Relaxed crystal structures

CrAlP2 (I-42d), relaxed in r2SCAN:
{"group": "I-42d", "cell": {"a": 5.511, "c": 10.696}, "sites": [["Cr", "4a", 0, 0, 0], ["Al", "4b", 0, 0, 0.5], ["P", "8d", 0.2472, 0.25, 0.125]]}
